Relaxed structures from a DFT study of an interstitial O2 molecule in amorphous In-Ga-Zn oxide (In:Ga:Zn = 1:3:6)

They can include metastable forms and reference structures, such as a clean host or a free molecule. Learned potentials proposed many of the starting structures, and made any amorphous part.

A periodic cell (Ga21In7O86Zn42, net moment 2 μB), relaxed in r2SCAN:
156
Lattice="12.3828 0 0 0 12.3828 0 0 0 12.3828" pbc="T T T"
Zn 0.26 3.851 0.169
O 10.673 3.889 0.275
O 0.259 1.96 0.374
O 3.76 2.912 0.585
O 2.993 5.484 0.645
O 0.76 7.542 0.591
O 11.691 9.881 0.615
Zn 10.418 8.442 0.742
Ga 1.098 9.366 0.749
Ga 7.667 10.131 0.726
Ga 5.07 1.665 0.82
Zn 11.279 11.788 0.895
O 9.863 6.681 0.989
O 2.441 0.034 1.138
O 6.853 2.14 1.067
Ga 5.408 8.751 1.244
Zn 8.037 0.573 1.345
O 9.95 0.756 1.3
Zn 7.468 3.935 1.338
Zn 4.665 6.061 1.358
Ga 1.183 1.229 1.74
O 7.193 8.375 1.748
Zn 2.423 4.164 2.007
O 0.358 4.906 1.976
Zn 8.227 6.533 2.054
Zn 10.807 4.321 2.162
O 6.243 5.255 2.174
Ga 0.441 6.728 2.213
O 7.647 11.243 2.187
O 1.896 9.725 2.303
O 4.757 10.168 2.45
O 12.308 0.069 2.498
Zn 3.723 11.779 2.501
O 4.771 1.128 2.576
O 8.893 4.441 2.606
O 4.68 7.587 2.587
O 9.54 9.544 2.72
O 10.363 10.423 2.897
O 1.829 2.521 2.952
Zn 10.607 0.91 3.237
O 11.494 7.645 3.168
Zn 3.264 8.748 3.343
Zn 1.062 11.142 3.37
Zn 6.504 1.556 3.502
O 1.731 7.155 3.481
Zn 6.334 10.755 3.497
O 10.992 2.906 3.637
O 3.6 4.558 3.576
O 8.458 1.55 3.651
Zn 6.427 7.761 3.72
Zn 3.705 2.321 3.753
Ga 5.455 4.798 3.77
Ga 9.144 3.225 4.003
O 8.343 7.041 3.974
O 2.598 12.068 4.087
Zn 0.44 3.011 4.379
O 5.7 3.113 4.415
Ga 10.123 7.404 4.352
Zn 2.295 5.674 4.522
Zn 0.538 8.379 4.478
O 6.455 12.332 4.658
O 0.249 10.22 4.811
O 10.223 12.174 4.826
O 6.547 9.327 4.868
O 5.99 6.075 5.003
Zn 8.335 12.367 5.119
O 3.205 9.109 5.251
O 10.291 5.918 5.407
O 10.014 8.964 5.43
Ga 10.978 10.638 5.396
O 8.418 3.795 5.525
Ga 2.201 0.598 5.58
O 0.595 1.471 5.56
O 1.089 4.475 5.599
O 3.763 1.637 5.66
In 8.053 5.824 5.829
Zn 8.134 9.305 6.036
Zn 4.937 9.508 5.959
Zn 5.275 0.341 6.099
Zn 5.056 3.062 6.269
O 2.902 6.311 6.266
O 0.291 7.716 6.346
Zn 4.811 6.298 6.511
In 11.881 5.62 6.72
O 8.409 11.173 6.75
In 2.297 8.22 6.9
O 7.826 7.609 7.091
O 5.216 11.077 7.131
O 6.31 1.812 7.154
Zn 12.242 2.075 7.185
Zn 7.981 2.928 7.172
Ga 2.373 4.661 7.19
O 11.277 10.509 7.248
Zn 11.065 8.544 7.255
O 2.192 12.32 7.35
O 4.322 4.452 7.366
O 4.858 8.047 7.393
O 7.446 4.877 7.749
O 11.374 3.697 7.822
Zn 0.64 11.156 7.766
Zn 9.985 12.066 7.894
O 9.252 1.677 7.995
O 1.778 3.001 8.106
O 10.594 6.804 8.055
Zn 7.002 11.072 8.066
O 1.135 5.65 8.204
Ga 6.458 7.976 8.314
O 2.086 9.767 8.313
O 11.941 0.472 8.372
Zn 3.74 11.233 8.35
Ga 2.504 1.405 8.554
Zn 8.855 5.969 8.677
O 4.187 0.909 8.841
Ga 5.874 1.516 8.95
Zn 5.738 4.666 8.907
Ga 10.116 2.821 9.134
O 7.12 9.448 9.179
In 0.396 4.209 9.492
O 5.993 6.689 9.585
O 9.323 11.309 9.569
O 6.687 12.345 9.606
Zn 11.502 7.223 9.703
O 6.296 3.019 9.826
O 9.369 4.375 9.809
O 11.14 9.044 9.789
Zn 2.696 9.29 10.143
In 9.014 9.271 10.112
O 1.763 0.803 10.159
Ga 12.303 0.861 10.172
O 11.628 2.573 10.25
O 4.079 10.775 10.273
O 4.325 4.905 10.413
O 8.791 7.102 10.386
Ga 8.427 0.164 10.526
O 2.786 7.441 10.541
Ga 4.439 6.726 10.663
O 9.088 1.836 10.849
Zn 7.848 3.396 10.827
O 11.943 5.822 10.815
Zn 11.921 10.285 10.953
O 1.605 4.273 11.205
Ga 5.778 11.394 11.16
O 11.555 12.105 11.337
Zn 7.114 6.673 11.36
O 1.573 10.185 11.505
In 2.818 12.041 11.547
In 9.884 5.511 11.614
Zn 1.508 6.356 11.623
Ga 3.378 4.128 11.715
O 4.787 0.386 11.924
O 7.778 4.932 12.047
O 7.55 11.87 11.984
O 5.378 7.183 12.223
O 9.089 9.497 12.171
O 5.978 9.872 12.231
Zn 10.57 1.976 12.291

A periodic cell (Ga21In7O86Zn42, net moment 2 μB), relaxed in HSE06:
156
Lattice="12.3828 0 0 0 12.3828 0 0 0 12.3828" pbc="T T T"
Zn 0.255 3.845 0.156
O 10.672 3.887 0.272
O 0.257 1.957 0.378
O 3.766 2.921 0.582
O 3 5.487 0.636
O 0.757 7.545 0.6
O 11.691 9.887 0.622
Zn 10.417 8.444 0.688
Ga 7.655 10.139 0.717
Ga 5.058 1.665 0.832
Ga 1.093 9.365 0.754
Zn 11.303 11.817 0.883
O 9.859 6.69 0.956
O 2.432 0.037 1.13
O 6.836 2.135 1.108
Ga 5.413 8.762 1.25
Zn 8.041 0.571 1.329
O 9.95 0.762 1.301
Zn 7.458 3.94 1.335
Zn 4.672 6.079 1.348
Ga 1.184 1.234 1.743
O 7.19 8.377 1.751
Zn 2.433 4.171 2.01
O 0.368 4.904 1.963
Zn 8.257 6.53 2.061
Zn 10.817 4.297 2.158
O 6.231 5.247 2.175
Ga 0.441 6.72 2.213
O 7.649 11.244 2.172
O 1.894 9.732 2.299
O 4.757 10.176 2.443
O 12.309 0.076 2.497
Zn 3.706 11.78 2.505
O 4.758 1.121 2.577
O 8.899 4.44 2.598
O 4.677 7.599 2.576
O 9.509 9.501 2.743
O 10.295 10.384 2.886
O 1.83 2.521 2.951
Zn 10.599 0.914 3.241
O 11.483 7.6 3.182
Zn 3.261 8.755 3.34
Zn 1.052 11.142 3.376
Zn 6.504 1.563 3.501
O 1.724 7.153 3.479
Zn 6.338 10.758 3.486
O 10.991 2.915 3.647
O 3.593 4.575 3.579
O 8.465 1.562 3.666
Zn 6.433 7.761 3.711
Zn 3.706 2.317 3.754
Ga 5.445 4.8 3.767
Ga 9.144 3.236 4.002
O 8.351 7.026 3.981
O 2.584 12.065 4.098
Zn 0.448 3.013 4.384
O 5.68 3.116 4.407
Ga 10.124 7.379 4.377
Zn 2.297 5.688 4.539
Zn 0.514 8.366 4.468
O 6.462 12.335 4.649
O 0.227 10.206 4.796
O 10.226 12.163 4.827
O 6.55 9.326 4.858
O 5.987 6.069 4.999
Zn 8.341 12.373 5.124
O 3.219 9.103 5.254
O 10.287 5.91 5.441
O 10.02 8.955 5.43
Ga 10.976 10.637 5.408
O 8.402 3.806 5.513
Ga 2.204 0.602 5.586
O 0.61 1.486 5.572
O 1.09 4.484 5.613
O 3.766 1.627 5.657
In 8.039 5.821 5.83
Zn 8.135 9.298 6.028
Zn 4.952 9.501 5.971
Zn 5.29 0.338 6.095
Zn 5.046 3.054 6.267
O 2.893 6.325 6.287
O 0.298 7.707 6.34
Zn 4.802 6.304 6.504
In 11.885 5.617 6.731
O 8.409 11.165 6.749
In 2.288 8.235 6.878
O 7.833 7.598 7.082
O 5.222 11.08 7.135
O 6.309 1.817 7.155
Zn 12.258 2.078 7.2
Zn 7.984 2.936 7.167
Ga 2.367 4.667 7.197
Zn 11.072 8.534 7.235
O 11.287 10.503 7.251
O 4.31 4.455 7.355
O 4.886 8.043 7.391
O 2.195 12.328 7.355
O 7.452 4.884 7.745
O 11.387 3.705 7.83
Zn 0.647 11.158 7.77
Zn 9.986 12.062 7.901
O 9.264 1.693 7.991
O 1.781 3.002 8.12
O 10.609 6.806 8.055
Zn 7.01 11.065 8.077
O 1.128 5.642 8.209
Ga 6.475 7.96 8.312
O 2.09 9.755 8.304
O 11.949 0.472 8.379
Zn 3.75 11.248 8.355
Ga 2.502 1.406 8.564
Zn 8.867 5.968 8.677
O 4.184 0.922 8.84
Ga 5.872 1.516 8.944
Zn 5.729 4.663 8.901
Ga 10.132 2.828 9.126
O 7.142 9.428 9.168
In 0.398 4.217 9.499
O 5.995 6.683 9.582
O 9.302 11.308 9.565
O 6.678 12.349 9.608
Zn 11.488 7.221 9.706
O 6.299 3.018 9.811
O 9.38 4.371 9.808
O 11.125 9.04 9.828
Zn 2.694 9.293 10.14
In 9.015 9.271 10.113
O 1.766 0.793 10.165
Ga 12.31 0.867 10.173
O 11.638 2.576 10.241
O 4.072 10.789 10.281
O 4.328 4.907 10.421
O 8.802 7.098 10.384
Ga 8.417 0.165 10.52
O 2.803 7.446 10.548
Ga 4.449 6.724 10.667
O 9.085 1.828 10.846
Zn 7.855 3.395 10.803
O 11.94 5.818 10.817
Zn 11.928 10.287 10.969
O 1.606 4.275 11.203
Ga 5.768 11.409 11.171
O 11.555 12.111 11.324
Zn 7.122 6.66 11.35
O 1.576 10.182 11.514
In 9.885 5.499 11.611
Zn 1.524 6.363 11.633
In 2.814 12.04 11.551
Ga 3.375 4.132 11.715
O 4.774 0.391 11.932
O 7.786 4.919 12.039
O 7.538 11.878 11.974
O 5.389 7.19 12.214
O 9.069 9.503 12.161
O 5.97 9.883 12.233
Zn 10.563 1.977 12.287

A periodic cell (Ga21In7O86Zn42, charge -1, net moment 1 μB), relaxed in r2SCAN:
156
Lattice="12.3828 0 0 0 12.3828 0 0 0 12.3828" pbc="T T T"
Zn 0.268 3.854 0.153
O 10.681 3.882 0.26
O 0.281 1.973 0.382
O 3.751 2.904 0.568
O 3.007 5.477 0.641
O 0.829 7.534 0.591
O 11.7 9.861 0.616
Ga 1.102 9.364 0.741
Ga 7.69 10.138 0.748
Ga 5.068 1.666 0.812
Zn 10.318 8.517 0.907
O 6.85 2.145 1.029
O 9.851 6.687 0.995
Zn 11.173 11.679 1.043
O 2.449 0.041 1.14
Ga 5.418 8.767 1.242
O 9.956 0.765 1.337
Zn 7.468 3.929 1.33
Zn 8.043 0.586 1.353
Zn 4.668 6.069 1.355
Ga 1.171 1.212 1.749
O 7.2 8.383 1.727
Zn 2.435 4.14 1.994
O 0.392 4.885 1.955
Zn 8.207 6.513 2.033
Zn 10.815 4.334 2.146
O 6.238 5.245 2.171
Ga 0.513 6.703 2.2
O 7.667 11.256 2.195
O 1.925 9.74 2.281
O 12.314 0.066 2.538
O 4.773 10.176 2.454
Zn 3.722 11.774 2.501
O 4.776 1.134 2.571
O 8.894 4.43 2.587
O 4.699 7.592 2.582
O 9.732 9.237 2.771
O 1.834 2.507 2.957
O 10.367 10.35 3.089
O 11.576 7.501 3.227
Zn 10.613 0.909 3.28
Zn 3.268 8.744 3.34
Zn 1.07 11.118 3.385
Zn 6.496 1.553 3.51
O 1.8 7.159 3.468
Zn 6.361 10.754 3.5
O 8.441 1.566 3.635
O 10.995 2.927 3.633
O 3.605 4.546 3.571
Zn 6.426 7.761 3.719
Zn 3.705 2.318 3.755
Ga 5.458 4.797 3.774
Ga 9.145 3.231 3.993
O 8.292 7.001 3.952
O 2.605 12.065 4.093
Ga 10.061 7.491 4.263
Zn 0.443 3.022 4.372
O 5.704 3.113 4.424
Zn 2.309 5.67 4.523
Zn 0.536 8.343 4.48
O 6.461 12.334 4.665
O 0.27 10.193 4.827
O 6.539 9.324 4.869
O 10.256 12.294 4.945
O 5.981 6.064 5.017
Zn 8.349 0.001 5.117
O 3.216 9.108 5.249
Ga 10.921 10.613 5.213
O 10.257 5.999 5.389
O 8.434 3.798 5.525
O 9.985 8.941 5.47
Ga 2.2 0.605 5.577
O 0.608 1.497 5.564
O 1.081 4.491 5.588
O 3.767 1.637 5.66
In 8.074 5.834 5.825
Zn 8.119 9.309 6.046
Zn 4.939 9.513 5.964
Zn 5.281 0.342 6.105
Zn 5.049 3.067 6.274
O 2.905 6.308 6.27
O 0.301 7.712 6.355
Zn 4.812 6.296 6.524
In 11.85 5.644 6.692
O 8.366 11.172 6.74
In 2.299 8.224 6.895
O 7.807 7.611 7.096
O 11.253 10.53 7.145
O 5.201 11.082 7.138
O 6.304 1.82 7.161
Zn 12.198 2.062 7.177
Zn 7.987 2.932 7.169
Ga 2.357 4.664 7.189
Zn 11.053 8.571 7.211
O 2.178 12.319 7.343
O 4.315 4.452 7.375
O 4.848 8.05 7.403
O 7.452 4.877 7.749
Zn 0.604 11.146 7.684
O 11.354 3.702 7.807
Zn 9.988 12.032 7.823
O 9.244 1.679 7.997
O 1.771 3.007 8.106
O 10.59 6.826 8.054
Zn 6.991 11.078 8.077
O 1.115 5.653 8.191
Ga 6.452 7.983 8.32
O 2.081 9.775 8.296
Zn 3.718 11.234 8.35
O 11.931 0.464 8.366
Ga 2.476 1.4 8.556
Zn 8.864 5.974 8.677
O 4.168 0.925 8.841
Zn 5.748 4.667 8.906
Ga 5.86 1.523 8.955
Ga 10.105 2.812 9.148
O 7.11 9.453 9.189
In 0.373 4.213 9.474
O 9.313 11.32 9.532
O 5.995 6.69 9.586
O 6.679 12.355 9.607
Zn 11.498 7.262 9.696
O 6.301 3.022 9.833
O 9.376 4.383 9.817
O 11.146 9.085 9.775
Zn 2.671 9.301 10.131
In 9.02 9.282 10.105
O 1.741 0.788 10.159
Ga 12.275 0.829 10.17
O 11.638 2.565 10.235
O 4.076 10.777 10.272
O 4.331 4.909 10.41
O 8.791 7.112 10.384
Ga 8.439 0.169 10.515
O 2.789 7.446 10.515
Ga 4.44 6.732 10.658
O 9.102 1.841 10.848
Zn 7.857 3.397 10.838
O 11.941 5.845 10.796
Zn 11.863 10.317 10.999
O 1.604 4.291 11.182
Ga 5.787 11.403 11.164
Zn 7.12 6.687 11.36
O 11.509 12.142 11.396
O 1.563 10.195 11.499
In 2.809 12.038 11.546
In 9.894 5.53 11.624
Zn 1.5 6.361 11.584
Ga 3.374 4.133 11.705
O 4.78 0.387 11.918
O 7.776 4.943 12.046
O 7.557 11.892 11.98
O 5.376 7.194 12.217
O 9.095 9.534 12.152
O 5.992 9.89 12.237
Zn 10.617 1.933 12.305

A periodic cell (Ga21In7O86Zn42, charge -1, net moment 1 μB), relaxed in HSE06:
156
Lattice="12.3828 0 0 0 12.3828 0 0 0 12.3828" pbc="T T T"
Zn 0.263 3.854 0.139
O 10.68 3.882 0.258
O 0.28 1.976 0.386
O 3.757 2.916 0.566
O 3.016 5.481 0.629
O 0.831 7.534 0.6
O 11.7 9.863 0.62
Ga 1.097 9.361 0.744
Ga 7.674 10.135 0.747
Ga 5.052 1.662 0.827
Zn 10.298 8.528 0.898
O 9.832 6.695 0.966
Zn 11.192 11.698 1.031
O 2.439 0.045 1.13
O 6.83 2.134 1.088
Ga 5.416 8.779 1.247
Zn 8.048 0.576 1.336
O 9.956 0.769 1.337
Zn 7.46 3.926 1.324
Zn 4.677 6.085 1.344
Ga 1.171 1.218 1.748
O 7.191 8.391 1.731
O 0.404 4.881 1.942
Zn 2.447 4.146 1.994
Zn 8.225 6.494 2.044
Zn 10.825 4.307 2.145
O 6.235 5.243 2.171
Ga 0.514 6.694 2.199
O 7.66 11.255 2.183
O 1.921 9.746 2.276
O 4.768 10.183 2.448
O 12.315 0.076 2.534
Zn 3.7 11.774 2.506
O 4.758 1.124 2.574
O 8.899 4.422 2.58
O 4.694 7.603 2.57
O 9.748 9.228 2.776
O 1.836 2.508 2.955
O 10.343 10.335 3.089
O 11.563 7.452 3.232
Zn 10.605 0.911 3.283
Zn 3.263 8.749 3.337
Zn 1.058 11.119 3.388
Zn 6.497 1.56 3.503
O 1.791 7.157 3.466
Zn 6.357 10.758 3.492
O 10.994 2.934 3.644
O 3.602 4.564 3.57
O 8.449 1.573 3.656
Zn 6.435 7.766 3.706
Zn 3.706 2.316 3.756
Ga 5.453 4.8 3.77
Ga 9.145 3.238 3.994
O 8.299 6.99 3.955
O 2.588 12.06 4.106
Ga 10.062 7.471 4.28
Zn 0.451 3.023 4.377
O 5.685 3.116 4.412
Zn 2.314 5.683 4.538
Zn 0.511 8.326 4.468
O 6.465 12.338 4.655
O 0.251 10.173 4.809
O 6.538 9.325 4.86
O 10.26 12.282 4.945
O 5.98 6.059 5.012
Zn 8.352 0.008 5.121
Ga 10.92 10.61 5.219
O 3.229 9.101 5.252
O 10.253 5.998 5.419
O 8.42 3.811 5.513
O 9.988 8.936 5.464
Ga 2.201 0.609 5.585
O 0.621 1.512 5.578
O 1.082 4.501 5.599
O 3.769 1.628 5.657
In 8.066 5.835 5.825
Zn 8.119 9.305 6.034
Zn 4.95 9.506 5.977
Zn 5.294 0.34 6.101
Zn 5.041 3.06 6.27
O 2.897 6.323 6.289
O 0.306 7.703 6.349
Zn 4.805 6.304 6.514
In 11.853 5.642 6.701
O 8.364 11.167 6.738
In 2.287 8.237 6.872
O 7.815 7.603 7.085
O 11.261 10.524 7.143
O 5.206 11.086 7.142
O 6.304 1.825 7.16
Zn 12.209 2.061 7.194
Zn 7.991 2.942 7.165
Ga 2.351 4.67 7.195
Zn 11.058 8.56 7.192
O 4.305 4.455 7.362
O 4.877 8.046 7.402
O 2.178 12.328 7.35
O 7.46 4.886 7.746
Zn 0.608 11.148 7.693
O 11.367 3.709 7.815
Zn 9.988 12.018 7.829
O 9.256 1.697 7.992
O 1.776 3.009 8.121
O 10.603 6.825 8.053
Zn 6.997 11.07 8.089
O 1.108 5.646 8.194
Ga 6.471 7.967 8.318
O 2.084 9.763 8.287
O 11.937 0.46 8.378
Zn 3.726 11.249 8.353
Ga 2.474 1.403 8.565
Zn 8.877 5.971 8.678
O 4.167 0.939 8.839
Ga 5.859 1.522 8.948
Zn 5.74 4.665 8.899
Ga 10.121 2.818 9.143
O 7.134 9.433 9.179
In 0.376 4.222 9.478
O 9.294 11.318 9.533
O 5.998 6.684 9.583
O 6.67 12.359 9.61
Zn 11.48 7.259 9.702
O 6.305 3.021 9.817
O 9.389 4.38 9.817
O 11.13 9.083 9.802
Zn 2.672 9.304 10.127
In 9.02 9.282 10.113
O 1.745 0.78 10.165
Ga 12.283 0.835 10.176
O 11.649 2.568 10.227
O 4.069 10.791 10.278
O 4.334 4.91 10.416
O 8.802 7.109 10.382
Ga 8.43 0.171 10.512
O 2.807 7.451 10.52
Ga 4.45 6.729 10.661
O 9.101 1.835 10.844
Zn 7.866 3.399 10.808
O 11.938 5.842 10.8
Zn 11.868 10.313 11.014
O 1.607 4.294 11.178
Ga 5.778 11.418 11.175
Zn 7.127 6.672 11.351
O 11.515 12.144 11.389
O 1.567 10.19 11.505
In 9.895 5.521 11.624
Zn 1.517 6.368 11.592
In 2.806 12.034 11.55
Ga 3.372 4.137 11.703
O 4.767 0.394 11.926
O 7.783 4.926 12.038
O 7.546 11.901 11.972
O 9.075 9.542 12.148
O 5.388 7.199 12.207
O 5.981 9.9 12.239
Zn 10.614 1.935 12.304

A periodic cell (Ga21In7O86Zn42, charge -2), relaxed in r2SCAN:
156
Lattice="12.3828 0 0 0 12.3828 0 0 0 12.3828" pbc="T T T"
Zn 0.175 3.851 0.081
O 0.275 1.897 0.16
O 10.602 3.881 0.251
Zn 10.616 8.471 0.344
O 0.677 7.567 0.531
O 3.722 2.903 0.59
O 2.924 5.465 0.618
Ga 1.056 9.401 0.685
Ga 5.087 1.718 0.795
Ga 7.68 10.166 0.825
Zn 11.223 11.731 0.758
O 9.999 6.713 0.867
O 6.868 2.187 1.001
O 11.705 9.926 0.963
O 9.923 0.735 1.137
O 2.451 12.374 1.106
Ga 5.42 8.717 1.226
Zn 7.479 4.012 1.326
Zn 4.602 6.042 1.301
Zn 8.006 0.612 1.375
Ga 1.183 1.21 1.602
O 7.197 8.391 1.835
O 0.292 4.909 1.886
Zn 2.363 4.18 1.986
Zn 8.5 6.883 2.004
Zn 10.756 4.389 2.121
O 6.044 5.07 2.084
Ga 0.354 6.742 2.141
O 1.96 9.705 2.213
O 7.688 11.271 2.264
O 12.301 0.104 2.374
O 4.76 10.15 2.427
O 4.734 1.161 2.539
O 4.672 7.555 2.538
Zn 3.736 11.77 2.478
O 8.879 4.498 2.616
O 1.736 2.511 2.841
Zn 10.6 0.9 3.043
O 11.474 7.624 3.188
Zn 1.026 11.124 3.208
Zn 3.266 8.724 3.3
O 1.72 7.09 3.36
Zn 6.438 1.586 3.48
O 8.391 1.562 3.483
O 10.962 2.86 3.538
Zn 6.301 10.692 3.501
O 3.515 4.461 3.607
Zn 3.602 2.29 3.702
Ga 5.378 4.724 3.724
Zn 6.41 7.697 3.717
Ga 9.124 3.19 3.925
O 8.404 7.087 3.962
O 2.542 12.066 3.997
Zn 0.389 2.95 4.329
O 10.042 11.934 4.314
Ga 10.177 7.408 4.427
Zn 0.632 8.402 4.372
O 5.72 3.105 4.458
Zn 2.204 5.657 4.496
O 6.375 12.334 4.568
O 0.23 10.221 4.688
Zn 8.263 12.219 4.847
O 6.014 6.017 4.901
O 6.509 9.27 4.855
O 3.151 8.974 5.208
Ga 10.953 10.683 5.196
O 10.277 5.891 5.439
Ga 2.183 0.525 5.539
O 0.575 1.432 5.538
O 8.48 3.72 5.497
O 10.065 8.981 5.482
O 3.73 1.602 5.579
O 1.031 4.425 5.559
In 8.057 5.749 5.759
Zn 8.118 9.237 5.989
Zn 4.849 9.441 5.978
Zn 5.258 0.321 6.062
O 2.899 6.243 6.217
O 0.295 7.671 6.183
Zn 5.009 2.99 6.265
Zn 4.819 6.213 6.421
O 8.283 11.149 6.601
In 11.89 5.64 6.722
In 2.237 8.136 6.956
O 5.283 11.05 7.031
O 11.136 11.081 6.982
O 6.305 1.767 7.139
Zn 7.953 2.891 7.14
O 7.935 7.524 7.059
Zn 12.375 2.161 7.184
Ga 2.392 4.605 7.151
O 5.036 7.912 7.25
Zn 11.2 8.617 7.169
O 2.215 12.177 7.248
O 4.346 4.424 7.338
O 7.454 4.838 7.69
Zn 0.493 11.405 7.681
Zn 9.667 12.088 7.726
O 11.386 3.71 7.807
O 9.323 1.654 7.901
Zn 6.968 10.992 8.026
O 1.842 2.992 8.074
O 1.173 5.631 8.149
O 10.666 6.899 8.082
O 2.903 9.606 8.184
Ga 6.537 7.876 8.264
Zn 3.893 11.222 8.365
O 0.227 0.779 8.62
Ga 2.294 1.248 8.581
Zn 8.922 5.996 8.586
O 0.011 9.593 8.557
O 4.106 0.871 8.671
Ga 5.791 1.452 8.922
Zn 5.737 4.632 8.864
O 0.822 8.401 8.966
Ga 10.147 2.791 9.092
O 7.158 9.376 9.121
In 0.417 4.214 9.45
O 5.976 6.63 9.546
O 9.342 11.233 9.501
O 6.702 12.314 9.557
O 9.344 4.346 9.719
Zn 11.746 7.292 9.664
O 6.263 2.965 9.766
Zn 2.593 9.175 10.005
In 8.967 9.204 10.206
O 11.594 2.645 10.284
O 8.698 7.041 10.328
O 4.212 10.768 10.336
O 2.031 1.028 10.439
O 4.365 4.858 10.445
Ga 8.442 0.098 10.474
Zn 12.025 10.317 10.535
Ga 0.185 1.081 10.588
O 2.811 7.38 10.647
O 9.058 1.805 10.71
Zn 7.816 3.382 10.747
Ga 4.451 6.687 10.653
O 10.976 8.734 10.703
O 11.941 5.753 10.777
O 1.593 4.218 11.175
Ga 5.827 11.388 11.191
O 11.644 12.036 11.22
Zn 7.088 6.589 11.324
O 1.574 10.158 11.422
In 9.893 5.523 11.5
Zn 1.48 6.335 11.633
In 2.933 11.929 11.553
Ga 3.346 4.086 11.693
O 4.862 0.403 11.944
O 7.801 4.885 11.988
O 7.584 11.877 11.971
Zn 10.399 2.03 12.199
O 5.41 7.167 12.21
O 9 9.47 12.25
O 6.028 9.881 12.296

A periodic cell (Ga21In7O86Zn42, charge -2), relaxed in HSE06:
156
Lattice="12.3828 0 0 0 12.3828 0 0 0 12.3828" pbc="T T T"
Zn 0.173 3.849 0.072
O 0.285 1.899 0.158
O 10.605 3.882 0.243
Zn 10.604 8.485 0.324
O 0.687 7.564 0.543
O 3.722 2.907 0.583
O 2.937 5.462 0.613
Ga 1.054 9.396 0.688
Ga 5.068 1.711 0.813
O 9.982 6.727 0.841
Ga 7.669 10.168 0.815
Zn 11.241 11.748 0.757
O 11.707 9.93 0.941
O 9.927 0.747 1.137
O 6.843 2.171 1.077
O 2.442 12.373 1.098
Ga 5.422 8.728 1.231
Zn 7.475 4.01 1.324
Zn 4.614 6.055 1.294
Zn 8.015 0.601 1.361
Ga 1.186 1.213 1.602
O 7.195 8.403 1.835
O 0.298 4.904 1.878
Zn 2.378 4.178 1.986
Zn 8.512 6.913 2.002
Zn 10.764 4.351 2.12
O 6.035 5.062 2.086
Ga 0.356 6.73 2.142
O 1.954 9.707 2.212
O 7.691 11.266 2.249
O 12.303 0.113 2.369
O 4.759 10.155 2.421
O 4.71 1.15 2.545
O 4.674 7.565 2.53
Zn 3.715 11.767 2.487
O 8.887 4.471 2.609
O 1.74 2.509 2.842
Zn 10.592 0.897 3.048
O 11.461 7.583 3.192
Zn 1.016 11.125 3.212
Zn 3.264 8.73 3.296
O 1.708 7.086 3.366
Zn 6.438 1.588 3.464
O 8.401 1.559 3.517
Zn 6.308 10.691 3.489
O 10.964 2.859 3.554
O 3.512 4.475 3.609
Zn 3.607 2.29 3.712
Ga 5.374 4.721 3.722
Zn 6.41 7.693 3.718
Ga 9.125 3.189 3.931
O 8.409 7.07 3.959
O 2.528 12.054 4.013
Zn 0.399 2.949 4.334
O 10.04 11.921 4.311
O 5.693 3.098 4.446
Ga 10.172 7.392 4.441
Zn 0.601 8.385 4.366
Zn 2.21 5.666 4.512
O 6.375 12.333 4.553
O 0.207 10.204 4.668
O 6.516 9.27 4.845
O 6.014 6.007 4.898
Zn 8.265 12.237 4.853
O 3.172 8.972 5.205
Ga 10.943 10.673 5.191
Ga 2.184 0.523 5.548
O 8.465 3.733 5.489
O 10.276 5.892 5.468
O 10.065 8.972 5.476
O 0.589 1.443 5.551
O 3.728 1.589 5.583
O 1.031 4.434 5.575
In 8.051 5.749 5.764
Zn 8.121 9.236 5.981
Zn 4.869 9.436 5.987
Zn 5.275 0.316 6.054
O 2.891 6.254 6.237
O 0.307 7.679 6.193
Zn 4.998 2.98 6.263
Zn 4.811 6.214 6.414
O 8.278 11.151 6.601
In 11.894 5.652 6.734
In 2.245 8.155 6.931
O 5.285 11.054 7.037
O 11.133 11.064 6.974
O 6.303 1.771 7.138
Zn 7.958 2.895 7.136
O 7.942 7.516 7.05
Zn 0.014 2.179 7.196
Ga 2.381 4.612 7.16
O 5.066 7.903 7.241
Zn 11.214 8.631 7.171
O 4.335 4.423 7.327
O 2.208 12.179 7.258
O 7.463 4.845 7.689
Zn 0.478 11.419 7.687
Zn 9.666 12.079 7.726
O 11.395 3.721 7.817
O 9.335 1.663 7.899
Zn 6.968 10.987 8.035
O 1.844 2.996 8.087
O 10.679 6.911 8.08
O 1.161 5.624 8.156
O 2.922 9.58 8.182
Ga 6.553 7.859 8.261
Zn 3.887 11.218 8.361
O 0.227 0.787 8.622
Ga 2.294 1.25 8.585
Zn 8.938 5.998 8.587
O 0.024 9.598 8.578
O 4.101 0.878 8.671
Ga 5.785 1.452 8.915
Zn 5.726 4.628 8.856
O 0.813 8.435 8.974
Ga 10.161 2.795 9.085
O 7.176 9.358 9.108
In 0.41 4.225 9.459
O 5.975 6.624 9.543
O 9.316 11.233 9.499
O 6.69 12.319 9.561
O 9.358 4.344 9.718
Zn 11.745 7.302 9.668
O 6.264 2.963 9.751
Zn 2.593 9.169 10.005
In 8.96 9.203 10.204
O 11.601 2.645 10.281
O 8.705 7.038 10.325
O 4.203 10.784 10.341
O 2.028 1.008 10.435
Ga 8.428 0.101 10.469
O 4.371 4.858 10.455
Ga 0.189 1.083 10.585
O 2.828 7.379 10.649
Zn 12.033 10.316 10.56
O 9.053 1.8 10.707
Zn 7.826 3.388 10.713
Ga 4.461 6.683 10.659
O 10.958 8.747 10.69
O 11.935 5.757 10.775
O 1.595 4.228 11.171
Ga 5.814 11.4 11.199
O 11.642 12.047 11.215
Zn 7.093 6.57 11.312
O 1.58 10.156 11.43
In 9.894 5.519 11.502
Zn 1.5 6.341 11.644
In 2.929 11.93 11.556
Ga 3.343 4.089 11.691
O 4.852 0.407 11.954
O 7.808 4.869 11.981
O 7.572 11.883 11.964
Zn 10.402 2.03 12.185
O 5.421 7.171 12.204
O 8.979 9.472 12.235
O 6.017 9.888 12.296
